Relaxed structures from a DFT study of an adlayer of OH on Si-terminated NbSi2(10-12)

They can include metastable forms and reference structures, such as a clean host or a free molecule. Learned potentials proposed many of the starting structures, and made any amorphous part.

A slab (H12Nb27O12Si60), relaxed in rev-vdW-DF2 with the first 45 atoms held:
111
Lattice="14.3393 0 0 -4.658 10.7008 0 0 0 25" pbc="T T F"
Si 10.837 1.617 6
Si 6.56 2.243 6.037
Si -0.275 5.184 6
Si 9.787 5.81 6.037
Si 2.952 8.751 6
Si -1.325 9.377 6.037
Si 13.782 0.504 6.487
Si 2.67 4.071 6.487
Si 5.897 7.638 6.487
Nb 8.364 0.541 6.881
Si 4.105 1.081 6.863
Nb 11.592 4.108 6.881
Si 7.332 4.648 6.863
Nb 0.479 7.674 6.881
Si 10.559 8.215 6.863
Nb 0.284 2.986 7.313
Nb 3.511 6.553 7.313
Nb 6.738 10.12 7.313
Nb 1.702 0.082 7.744
Nb 4.929 3.648 7.744
Nb 8.156 7.215 7.744
Si 9.119 3.031 7.763
Si -1.993 6.598 7.763
Si 1.234 10.165 7.763
Si 12.238 1.901 8.138
Si 1.126 5.468 8.138
Si 4.353 9.035 8.138
Si 6.803 2.023 8.588
Si 2.526 2.649 8.626
Si 10.03 5.59 8.588
Si 5.753 6.216 8.626
Si -1.082 9.157 8.588
Si 8.981 9.783 8.626
Si 9.748 0.911 9.076
Si -1.364 4.478 9.076
Si 1.863 8.045 9.076
Nb 4.331 0.947 9.47
Si 0.071 1.487 9.451
Nb 7.558 4.514 9.47
Si 3.298 5.054 9.451
Nb 10.785 8.081 9.47
Si 6.525 8.621 9.451
Nb 10.589 3.393 9.901
Nb -0.523 6.96 9.901
Nb 2.704 10.526 9.901
Nb 11.997 0.487 10.274
Nb 0.884 4.043 10.268
Si 8.294 6.978 10.316
Nb 4.106 7.605 10.28
Si 5.077 3.422 10.352
Si -2.781 10.597 10.368
Si 8.227 2.292 10.703
Si 11.457 5.858 10.693
Si 0.333 9.433 10.718
Si 4.962 10.15 11.135
Si 12.84 3.042 11.153
Si 1.725 6.583 11.155
Si 9.202 9.593 11.205
Si 2.759 2.451 11.339
Si 5.998 6.053 11.303
Si 5.698 1.348 11.703
Si 8.96 4.885 11.691
Si -2.16 8.466 11.67
Nb 0.288 1.36 12.012
Nb 3.549 4.935 12.034
Nb 6.811 8.511 12.014
Si 10.425 1.858 12.148
Si 2.547 8.986 12.136
Si -0.711 5.445 12.178
Nb 9.834 7.352 12.321
Nb 6.638 3.805 12.42
Nb 3.395 0.211 12.502
Nb 7.975 0.801 12.848
Nb 11.226 4.37 12.844
Si 12.237 0.306 12.85
Si 1.073 3.777 12.864
Si 4.364 7.426 12.862
Nb 0.078 7.933 12.854
Si -3.968 9.789 13.532
Si 1.008 10.242 13.547
Si 8.867 3.125 13.551
Si 1.734 6.112 13.555
Si -2.348 6.766 13.568
Si 5.137 9.819 13.553
Si 12.98 2.604 13.745
O 4.611 3.767 13.731
O 7.904 7.366 13.71
Si 7.235 5.738 14.242
Si 3.954 2.143 14.275
H 8.184 7.984 14.441
O -2.412 10.069 14.425
H 4.826 4.342 14.509
O 6.737 0.276 14.676
O 9.956 3.808 14.695
O -1.307 7.644 14.652
H 5.172 6.55 14.826
H 1.801 2.548 14.922
H -1.688 8.547 14.855
O 9.353 9.569 14.913
H 2.143 0.053 15.118
H 6.274 1.01 15.192
H 9.512 4.545 15.218
O 5.909 6.05 15.247
O 13.336 2.106 15.341
O 2.685 2.462 15.336
H 8.988 10.399 15.282
O 5.125 2.05 15.543
O 8.353 5.598 15.538
H 12.918 2.66 16.024
H 4.715 2.09 16.424
H 7.94 5.75 16.405

A slab (H12Nb27O12Si60), relaxed in rev-vdW-DF2 with the first 45 atoms held:
111
Lattice="14.3393 0 0 -4.658 10.7008 0 0 0 25" pbc="T T F"
Si 10.837 1.617 6
Si 6.56 2.243 6.037
Si -0.275 5.184 6
Si 9.787 5.81 6.037
Si 2.952 8.751 6
Si -1.325 9.377 6.037
Si 13.782 0.504 6.487
Si 2.67 4.071 6.487
Si 5.897 7.638 6.487
Nb 8.364 0.541 6.881
Si 4.105 1.081 6.863
Nb 11.592 4.108 6.881
Si 7.332 4.648 6.863
Nb 0.479 7.674 6.881
Si 10.559 8.215 6.863
Nb 0.284 2.986 7.313
Nb 3.511 6.553 7.313
Nb 6.738 10.12 7.313
Nb 1.702 0.082 7.744
Nb 4.929 3.648 7.744
Nb 8.156 7.215 7.744
Si 9.119 3.031 7.763
Si -1.993 6.598 7.763
Si 1.234 10.165 7.763
Si 12.238 1.901 8.138
Si 1.126 5.468 8.138
Si 4.353 9.035 8.138
Si 6.803 2.023 8.588
Si 2.526 2.649 8.626
Si 10.03 5.59 8.588
Si 5.753 6.216 8.626
Si -1.082 9.157 8.588
Si 8.981 9.783 8.626
Si 9.748 0.911 9.076
Si -1.364 4.478 9.076
Si 1.863 8.045 9.076
Nb 4.331 0.947 9.47
Si 0.071 1.487 9.451
Nb 7.558 4.514 9.47
Si 3.298 5.054 9.451
Nb 10.785 8.081 9.47
Si 6.525 8.621 9.451
Nb 10.589 3.393 9.901
Nb -0.523 6.96 9.901
Nb 2.704 10.526 9.901
Nb 12.009 0.48 10.295
Nb 0.881 4.043 10.274
Si 8.303 6.978 10.34
Nb 4.108 7.616 10.262
Si -2.787 10.559 10.348
Si 5.082 3.423 10.356
Si 8.228 2.296 10.717
Si 11.43 5.884 10.714
Si 0.351 9.423 10.692
Si 1.724 6.589 11.15
Si 12.842 3.054 11.158
Si 9.242 9.599 11.212
Si 4.972 10.173 11.157
Si 2.782 2.48 11.285
Si 5.995 6.038 11.29
Si 5.737 1.341 11.708
Si 8.959 4.883 11.692
Si -2.208 8.497 11.719
Nb 0.309 1.37 12.027
Nb 3.536 4.941 12.026
Nb 6.765 8.497 12.012
Si 10.441 1.851 12.168
Si -0.72 5.449 12.171
Si 2.565 8.99 12.153
Nb 3.418 0.235 12.426
Nb 6.631 3.799 12.435
Nb 9.813 7.354 12.408
Nb 8.018 0.777 12.845
Si 4.347 7.383 12.818
Nb 0.061 7.955 12.822
Si 12.279 0.226 12.858
Si 1.061 3.86 12.853
Nb 11.228 4.407 12.868
Si 0.994 10.246 13.542
Si 8.855 3.104 13.563
Si 1.783 6.217 13.573
Si -2.214 6.884 13.614
O 1.507 0.227 13.731
Si 12.962 2.6 13.72
O 4.583 3.786 13.728
O 7.795 7.3 13.735
Si 5.059 9.639 13.738
Si 9.941 9.619 13.683
Si 3.976 2.145 14.242
Si 7.145 5.689 14.26
H 4.738 4.417 14.48
H 7.982 7.873 14.518
H 1.605 0.745 14.57
O 6.731 0.222 14.7
O 9.939 3.859 14.678
H 1.899 2.929 14.856
H 6.28 0.962 15.21
H 9.473 4.604 15.174
O 5.756 6.012 15.167
O 9.321 9.78 15.233
O 13.307 2.046 15.315
O 2.64 2.419 15.253
O 5.382 9.056 15.326
H 5.519 6.942 15.383
O 5.103 2.031 15.538
H 8.976 10.668 15.48
O 8.292 5.623 15.557
H 12.946 2.616 16.017
H 5.043 9.63 16.036
H 4.667 2.088 16.405
H 7.859 5.487 16.417

A slab (H15Nb27O15Si60), relaxed in rev-vdW-DF2 with the first 45 atoms held:
117
Lattice="14.3393 0 0 -4.658 10.7008 0 0 0 25" pbc="T T F"
Si 10.837 1.617 6
Si 6.56 2.243 6.037
Si -0.275 5.184 6
Si 9.787 5.81 6.037
Si 2.952 8.751 6
Si -1.325 9.377 6.037
Si 13.782 0.504 6.487
Si 2.67 4.071 6.487
Si 5.897 7.638 6.487
Nb 8.364 0.541 6.881
Si 4.105 1.081 6.863
Nb 11.592 4.108 6.881
Si 7.332 4.648 6.863
Nb 0.479 7.674 6.881
Si 10.559 8.215 6.863
Nb 0.284 2.986 7.313
Nb 3.511 6.553 7.313
Nb 6.738 10.12 7.313
Nb 1.702 0.082 7.744
Nb 4.929 3.648 7.744
Nb 8.156 7.215 7.744
Si 9.119 3.031 7.763
Si -1.993 6.598 7.763
Si 1.234 10.165 7.763
Si 12.238 1.901 8.138
Si 1.126 5.468 8.138
Si 4.353 9.035 8.138
Si 6.803 2.023 8.588
Si 2.526 2.649 8.626
Si 10.03 5.59 8.588
Si 5.753 6.216 8.626
Si -1.082 9.157 8.588
Si 8.981 9.783 8.626
Si 9.748 0.911 9.076
Si -1.364 4.478 9.076
Si 1.863 8.045 9.076
Nb 4.331 0.947 9.47
Si 0.071 1.487 9.451
Nb 7.558 4.514 9.47
Si 3.298 5.054 9.451
Nb 10.785 8.081 9.47
Si 6.525 8.621 9.451
Nb 10.589 3.393 9.901
Nb -0.523 6.96 9.901
Nb 2.704 10.526 9.901
Nb 11.991 0.479 10.274
Si 8.306 6.987 10.347
Nb 4.114 7.613 10.262
Si -2.798 10.556 10.329
Si 5.067 3.418 10.353
Nb 0.896 4.062 10.401
Si 8.202 2.299 10.713
Si 11.392 5.868 10.69
Si 0.336 9.416 10.712
Si 1.764 6.643 11.099
Si 4.964 10.165 11.138
Si 2.782 2.442 11.214
Si 12.863 3.033 11.18
Si 6.007 6.03 11.269
Si 9.236 9.638 11.286
Si 5.72 1.331 11.703
Si 8.92 4.918 11.706
Si -2.169 8.48 11.714
Nb 0.335 1.332 12.02
Nb 3.543 4.971 11.998
Si -0.841 5.441 12.015
Nb 6.76 8.499 12.018
Si 10.393 1.863 12.116
Si 2.539 8.994 12.089
Nb 3.396 0.221 12.398
Nb 6.609 3.799 12.43
Nb 9.841 7.392 12.415
Nb 7.995 0.757 12.835
Si 4.412 7.486 12.803
Nb 0.153 7.853 12.846
Si 12.125 0.208 12.857
Nb 11.166 4.358 12.855
Si 1.205 5.053 13.151
Si 12.776 2.418 13.537
Si -2.298 6.691 13.546
Si 0.965 10.21 13.549
Si 8.815 3.085 13.562
O 1.372 0.202 13.721
O 4.518 3.765 13.712
O 7.82 7.333 13.733
Si 5.147 9.778 13.758
Si 2.412 6.982 13.966
Si 3.909 2.115 14.198
Si 7.14 5.72 14.223
Si -3.917 9.277 14.245
H 1.61 0.842 14.463
H 4.68 4.375 14.48
H 8.026 7.897 14.523
O 6.691 0.214 14.707
O 9.892 3.862 14.667
H -0.079 3.993 14.741
O 0.854 4.31 14.667
O -1.156 7.318 14.677
H 8.367 10.101 14.914
H 1.871 3.08 14.965
O 2.49 2.293 15.084
O 5.719 6.009 15.077
H 6.234 0.967 15.188
H 9.432 4.616 15.156
H -1.577 8.067 15.2
O 5.508 9.212 15.338
O 9.112 9.576 15.278
O 5.018 2.042 15.52
H 5.482 6.881 15.457
O -2.772 9.13 15.524
O 8.261 5.653 15.552
O 2.813 6.781 15.588
H 5.029 9.692 16.036
H 2.051 6.525 16.136
H 4.541 1.947 16.363
H 7.812 5.391 16.374
H -3.187 9.255 16.395

A slab (H15Nb27O15Si60), relaxed in rev-vdW-DF2 with the first 45 atoms held:
117
Lattice="14.3393 0 0 -4.658 10.7008 0 0 0 25" pbc="T T F"
Si 10.837 1.617 6
Si 6.56 2.243 6.037
Si -0.275 5.184 6
Si 9.787 5.81 6.037
Si 2.952 8.751 6
Si -1.325 9.377 6.037
Si 13.782 0.504 6.487
Si 2.67 4.071 6.487
Si 5.897 7.638 6.487
Nb 8.364 0.541 6.881
Si 4.105 1.081 6.863
Nb 11.592 4.108 6.881
Si 7.332 4.648 6.863
Nb 0.479 7.674 6.881
Si 10.559 8.215 6.863
Nb 0.284 2.986 7.313
Nb 3.511 6.553 7.313
Nb 6.738 10.12 7.313
Nb 1.702 0.082 7.744
Nb 4.929 3.648 7.744
Nb 8.156 7.215 7.744
Si 9.119 3.031 7.763
Si -1.993 6.598 7.763
Si 1.234 10.165 7.763
Si 12.238 1.901 8.138
Si 1.126 5.468 8.138
Si 4.353 9.035 8.138
Si 6.803 2.023 8.588
Si 2.526 2.649 8.626
Si 10.03 5.59 8.588
Si 5.753 6.216 8.626
Si -1.082 9.157 8.588
Si 8.981 9.783 8.626
Si 9.748 0.911 9.076
Si -1.364 4.478 9.076
Si 1.863 8.045 9.076
Nb 4.331 0.947 9.47
Si 0.071 1.487 9.451
Nb 7.558 4.514 9.47
Si 3.298 5.054 9.451
Nb 10.785 8.081 9.47
Si 6.525 8.621 9.451
Nb 10.589 3.393 9.901
Nb -0.523 6.96 9.901
Nb 2.704 10.526 9.901
Nb 11.993 0.477 10.264
Nb 0.881 4.044 10.264
Nb 4.108 7.611 10.265
Si 5.087 3.423 10.354
Si 8.314 6.99 10.354
Si -2.798 10.557 10.354
Si 8.22 2.298 10.711
Si 11.447 5.865 10.711
Si 0.335 9.432 10.711
Si 12.846 3.025 11.143
Si 1.734 6.592 11.143
Si 4.961 10.159 11.143
Si 2.778 2.483 11.282
Si 6.005 6.05 11.282
Si 9.232 9.617 11.282
Si 5.724 1.351 11.715
Si 8.951 4.918 11.715
Si -2.161 8.485 11.715
Nb 0.315 1.372 12.005
Nb 3.542 4.939 12.005
Nb 6.769 8.506 12.005
Si 10.413 1.835 12.139
Si -0.699 5.402 12.139
Si 2.529 8.969 12.139
Nb 3.406 0.253 12.434
Nb 6.633 3.82 12.434
Nb 9.86 7.387 12.434
Si 12.207 0.251 12.833
Nb 8.001 0.772 12.835
Si 1.095 3.818 12.833
Nb 11.228 4.339 12.835
Si 4.322 7.385 12.833
Nb 0.116 7.906 12.835
Si 8.864 3.097 13.55
Si -2.248 6.664 13.551
Si 0.979 10.231 13.551
O 1.375 0.257 13.722
Si 12.95 2.516 13.725
O 4.6 3.824 13.722
Si 1.837 6.082 13.725
O 7.829 7.391 13.722
Si 5.066 9.651 13.725
Si 3.966 2.196 14.235
Si 7.193 5.765 14.235
Si -3.919 9.331 14.235
H 1.521 0.891 14.473
H 4.746 4.458 14.474
H 7.975 8.025 14.474
O 6.715 0.249 14.691
O 9.942 3.817 14.691
O -1.17 7.383 14.691
H 6.266 1.019 15.163
O 2.588 2.517 15.156
H 9.493 4.586 15.162
O 5.814 6.088 15.155
H -1.619 8.153 15.162
O 9.042 9.654 15.155
O 13.294 1.964 15.323
O 2.18 5.532 15.323
O 5.408 9.101 15.323
H 2.345 3.445 15.375
H 5.576 7.016 15.375
H 8.802 10.583 15.375
O 5.125 2.108 15.526
O 8.351 5.676 15.527
O -2.76 9.242 15.526
H 12.99 2.569 16.021
H 1.875 6.138 16.021
H 5.099 9.705 16.021
H 4.673 1.958 16.374
H 7.898 5.518 16.372
H -3.213 9.09 16.373

A slab (H18Nb27O18Si60), relaxed in rev-vdW-DF2 with the first 45 atoms held:
123
Lattice="14.3393 0 0 -4.658 10.7008 0 0 0 25" pbc="T T F"
Si 10.837 1.617 6
Si 6.56 2.243 6.037
Si -0.275 5.184 6
Si 9.787 5.81 6.037
Si 2.952 8.751 6
Si -1.325 9.377 6.037
Si 13.782 0.504 6.487
Si 2.67 4.071 6.487
Si 5.897 7.638 6.487
Nb 8.364 0.541 6.881
Si 4.105 1.081 6.863
Nb 11.592 4.108 6.881
Si 7.332 4.648 6.863
Nb 0.479 7.674 6.881
Si 10.559 8.215 6.863
Nb 0.284 2.986 7.313
Nb 3.511 6.553 7.313
Nb 6.738 10.12 7.313
Nb 1.702 0.082 7.744
Nb 4.929 3.648 7.744
Nb 8.156 7.215 7.744
Si 9.119 3.031 7.763
Si -1.993 6.598 7.763
Si 1.234 10.165 7.763
Si 12.238 1.901 8.138
Si 1.126 5.468 8.138
Si 4.353 9.035 8.138
Si 6.803 2.023 8.588
Si 2.526 2.649 8.626
Si 10.03 5.59 8.588
Si 5.753 6.216 8.626
Si -1.082 9.157 8.588
Si 8.981 9.783 8.626
Si 9.748 0.911 9.076
Si -1.364 4.478 9.076
Si 1.863 8.045 9.076
Nb 4.331 0.947 9.47
Si 0.071 1.487 9.451
Nb 7.558 4.514 9.47
Si 3.298 5.054 9.451
Nb 10.785 8.081 9.47
Si 6.525 8.621 9.451
Nb 10.589 3.393 9.901
Nb -0.523 6.96 9.901
Nb 2.704 10.526 9.901
Nb 11.99 0.488 10.263
Si 5.105 3.422 10.33
Nb 0.879 4.068 10.302
Si -2.8 10.566 10.34
Si 8.305 6.977 10.361
Nb 4.132 7.63 10.396
Si 8.219 2.284 10.742
Si 11.433 5.829 10.733
Si 0.297 9.453 10.676
Si 4.99 10.2 11.099
Si 12.835 3.04 11.154
Si 6.019 6.017 11.223
Si 1.771 6.617 11.174
Si 2.788 2.524 11.287
Si 9.219 9.603 11.265
Si 5.746 1.34 11.686
Si 8.973 4.901 11.689
Si -2.166 8.517 11.654
Nb 0.313 1.363 12.005
Nb 3.583 4.909 12.022
Nb 6.777 8.534 12.001
Si 2.396 8.974 12.033
Si 10.405 1.861 12.061
Si -0.793 5.448 12.176
Nb 3.409 0.284 12.391
Nb 6.665 3.789 12.387
Nb 9.899 7.39 12.405
Si 12.29 0.374 12.788
Nb 0.043 7.927 12.786
Nb 8.024 0.703 12.867
Si 0.986 3.767 12.867
Nb 11.232 4.31 12.94
Si 4.445 8.589 13.2
Si 0.915 10.215 13.521
Si 1.636 5.918 13.62
O 1.388 0.221 13.71
O 4.645 3.79 13.738
O 7.806 7.335 13.688
Si 13.075 2.604 13.763
Si -2.37 6.699 13.777
Si 5.607 10.605 13.967
Si 4.009 2.171 14.227
Si 7.326 5.65 14.168
Si -3.913 9.302 14.212
Si 8.321 2.842 14.276
H 1.593 0.803 14.49
O 9.926 3.414 14.548
H 4.951 4.439 14.463
H 7.972 7.933 14.466
O 6.698 0.107 14.684
O -1.136 7.519 14.671
O 4.214 7.803 14.697
H 3.342 7.408 14.947
H 1.991 3.055 14.961
O 11.507 5.51 15.001
O 5.882 5.757 15.044
H 5.306 6.579 14.992
O 8.988 9.54 15.053
H 6.272 0.822 15.236
H 10.564 5.719 15.219
H -1.549 8.296 15.16
O -0.878 2.066 15.346
O 2.68 2.421 15.252
O 2.05 6.121 15.279
H 10.072 3.79 15.435
O 8.498 5.697 15.42
H 8.728 10.399 15.447
O 5.128 2.01 15.565
O -2.799 9.292 15.551
O 6.073 10.468 15.578
H 1.322 6.524 15.788
O 7.865 2.903 15.914
H 6.901 2.752 16.013
H 13.07 2.601 16.059
H 8.248 5.041 16.101
H 5.325 10.332 16.185
H 4.613 2.014 16.393
H -3.244 9.019 16.371

A slab (H18Nb27O18Si60), relaxed in rev-vdW-DF2 with the first 45 atoms held:
123
Lattice="14.3393 0 0 -4.658 10.7008 0 0 0 25" pbc="T T F"
Si 10.837 1.617 6
Si 6.56 2.243 6.037
Si -0.275 5.184 6
Si 9.787 5.81 6.037
Si 2.952 8.751 6
Si -1.325 9.377 6.037
Si 13.782 0.504 6.487
Si 2.67 4.071 6.487
Si 5.897 7.638 6.487
Nb 8.364 0.541 6.881
Si 4.105 1.081 6.863
Nb 11.592 4.108 6.881
Si 7.332 4.648 6.863
Nb 0.479 7.674 6.881
Si 10.559 8.215 6.863
Nb 0.284 2.986 7.313
Nb 3.511 6.553 7.313
Nb 6.738 10.12 7.313
Nb 1.702 0.082 7.744
Nb 4.929 3.648 7.744
Nb 8.156 7.215 7.744
Si 9.119 3.031 7.763
Si -1.993 6.598 7.763
Si 1.234 10.165 7.763
Si 12.238 1.901 8.138
Si 1.126 5.468 8.138
Si 4.353 9.035 8.138
Si 6.803 2.023 8.588
Si 2.526 2.649 8.626
Si 10.03 5.59 8.588
Si 5.753 6.216 8.626
Si -1.082 9.157 8.588
Si 8.981 9.783 8.626
Si 9.748 0.911 9.076
Si -1.364 4.478 9.076
Si 1.863 8.045 9.076
Nb 4.331 0.947 9.47
Si 0.071 1.487 9.451
Nb 7.558 4.514 9.47
Si 3.298 5.054 9.451
Nb 10.785 8.081 9.47
Si 6.525 8.621 9.451
Nb 10.589 3.393 9.901
Nb -0.523 6.96 9.901
Nb 2.704 10.526 9.901
Nb 11.994 0.511 10.334
Si 5.045 3.424 10.294
Si 8.333 6.976 10.341
Si -2.812 10.6 10.314
Nb 0.894 4.077 10.354
Nb 4.128 7.638 10.352
Si 8.226 2.306 10.718
Si 11.443 5.863 10.709
Si 0.341 9.413 10.73
Si 2.797 2.431 11.114
Si 6.015 6.047 11.122
Si 9.24 9.595 11.205
Si 12.807 3.046 11.306
Si 1.742 6.611 11.29
Si 4.952 10.223 11.27
Si 5.742 1.306 11.649
Si 8.933 4.882 11.656
Si -2.232 8.507 11.761
Nb 0.335 1.367 11.969
Nb 3.569 4.875 11.994
Nb 6.771 8.534 12.017
Si 10.349 1.893 12.135
Si -0.723 5.439 12.081
Si 2.517 9.042 12.13
Nb 6.567 3.794 12.302
Nb 3.35 0.196 12.403
Nb 9.764 7.379 12.437
Si 12.263 0.389 12.941
Nb 7.95 0.903 12.889
Nb 11.133 4.394 12.873
Nb 0.063 7.944 12.885
Si 1.233 3.798 12.981
Si 4.346 7.373 13.018
Si -2.284 6.694 13.418
Si -3.639 10.104 13.413
Si 0.933 10.322 13.534
Si 3.224 2.474 13.611
O 4.683 3.627 13.647
Si 6.488 6.018 13.62
O 7.873 7.204 13.68
Si 5.394 9.249 14.083
Si 8.187 3.283 14.184
H 2.227 7.154 14.312
O 9.899 8.805 14.292
H 4.784 4.091 14.505
H 7.92 7.761 14.494
O 12.171 3.393 14.621
O 9.617 4.171 14.592
O 1.295 6.923 14.589
O -2.364 10.323 14.584
O 4.476 10.609 14.576
O 6.506 0.549 14.722
O -1.446 7.547 14.682
Si 1.104 5.235 14.789
Si 12.236 1.706 14.85
H 2.378 0.487 15.049
H 10.488 8.506 15.016
H 9.7 0.549 15.111
H -1.451 3.935 15.052
O 3.064 2.279 15.291
O 6.146 5.948 15.309
H -1.072 6.921 15.344
H 2.417 10.689 15.292
H 10.057 3.812 15.389
H 0.002 1.327 15.456
O 6.094 8.806 15.554
O -0.344 5.15 15.703
H 6.663 5.229 15.741
H 2.702 3.059 15.773
O 7.563 3.262 15.783
H 6.006 7.852 15.773
O 10.89 1.455 15.866
O 13.492 1.474 15.914
H 6.887 2.562 15.864
O 2.214 4.851 16.013
H 3.002 5.421 16.067
H 11.122 0.982 16.686
H -0.165 5.043 16.656

A slab (H18Nb27O18Si60), relaxed in rev-vdW-DF2 with the first 45 atoms held:
123
Lattice="14.3393 0 0 -4.658 10.7008 0 0 0 25" pbc="T T F"
Si 10.837 1.617 6
Si 6.56 2.243 6.037
Si -0.275 5.184 6
Si 9.787 5.81 6.037
Si 2.952 8.751 6
Si -1.325 9.377 6.037
Si 13.782 0.504 6.487
Si 2.67 4.071 6.487
Si 5.897 7.638 6.487
Nb 8.364 0.541 6.881
Si 4.105 1.081 6.863
Nb 11.592 4.108 6.881
Si 7.332 4.648 6.863
Nb 0.479 7.674 6.881
Si 10.559 8.215 6.863
Nb 0.284 2.986 7.313
Nb 3.511 6.553 7.313
Nb 6.738 10.12 7.313
Nb 1.702 0.082 7.744
Nb 4.929 3.648 7.744
Nb 8.156 7.215 7.744
Si 9.119 3.031 7.763
Si -1.993 6.598 7.763
Si 1.234 10.165 7.763
Si 12.238 1.901 8.138
Si 1.126 5.468 8.138
Si 4.353 9.035 8.138
Si 6.803 2.023 8.588
Si 2.526 2.649 8.626
Si 10.03 5.59 8.588
Si 5.753 6.216 8.626
Si -1.082 9.157 8.588
Si 8.981 9.783 8.626
Si 9.748 0.911 9.076
Si -1.364 4.478 9.076
Si 1.863 8.045 9.076
Nb 4.331 0.947 9.47
Si 0.071 1.487 9.451
Nb 7.558 4.514 9.47
Si 3.298 5.054 9.451
Nb 10.785 8.081 9.47
Si 6.525 8.621 9.451
Nb 10.589 3.393 9.901
Nb -0.523 6.96 9.901
Nb 2.704 10.526 9.901
Nb 12.003 0.498 10.33
Si 5.064 3.39 10.348
Nb 0.873 4.07 10.283
Si 8.331 6.971 10.343
Nb 4.112 7.629 10.303
Si -2.758 10.543 10.364
Si 0.331 9.433 10.743
Si 8.219 2.278 10.753
Si 11.442 5.877 10.753
Si 12.841 3.065 11.16
Si 5.997 6.024 11.164
Si 1.748 6.637 11.162
Si 9.239 9.588 11.165
Si 4.955 10.2 11.184
Si 2.767 2.47 11.302
Si 5.751 1.333 11.683
Si 8.99 4.894 11.659
Si -2.146 8.466 11.674
Nb 0.287 1.347 12.011
Nb 3.526 4.931 12.014
Nb 6.758 8.479 12.032
Si -0.74 5.472 12.105
Si 2.485 9.029 12.104
Si 10.322 1.964 12.229
Nb 3.471 0.238 12.436
Nb 6.624 3.819 12.378
Nb 9.867 7.396 12.395
Si 1.021 3.739 12.822
Si 4.393 7.345 12.847
Si 12.259 0.194 12.905
Nb 11.201 4.451 12.948
Nb 0.08 7.958 12.897
Nb 7.993 0.798 12.969
Si 1.648 5.91 13.626
Si 9.842 9.682 13.649
O 1.477 0.227 13.7
Si 12.83 2.463 13.683
O 4.508 3.776 13.726
Si 6.577 6.06 13.665
O 7.916 7.279 13.732
Si 5.076 9.658 13.731
Si 8.58 3.308 13.874
Si 3.98 2.153 14.232
H 1.535 0.889 14.447
H 4.751 4.313 14.519
Si -2.952 6.975 14.501
Si 0.361 10.187 14.492
O -1.412 7.757 14.648
H 7.954 7.768 14.584
O 6.53 0.301 14.689
O 9.784 4.184 14.74
H 2.049 8.666 14.735
O -2.271 5.39 14.841
H -1.296 5.425 14.857
O 1.081 8.621 14.876
O 8.567 1.946 14.964
H 6.365 1.175 15.139
O 2.524 2.244 15.126
H 9.438 1.727 15.346
O 13.184 2.189 15.339
H 9.579 4.984 15.264
O 1.871 5.773 15.306
O 6.065 6.165 15.265
O 9.388 9.703 15.296
H -1.271 8.358 15.415
O 5.401 9.149 15.355
H 2.22 3.079 15.53
H 5.675 7.029 15.526
O 5.096 2.299 15.555
H 8.95 10.519 15.616
H 1.534 6.548 15.795
H 12.806 2.862 15.934
H 3.348 0.03 15.953
O 10.63 7.17 15.987
H 10.096 7.99 16.035
H 4.919 9.646 16.039
O -0.505 10.184 15.969
H 4.777 1.874 16.369
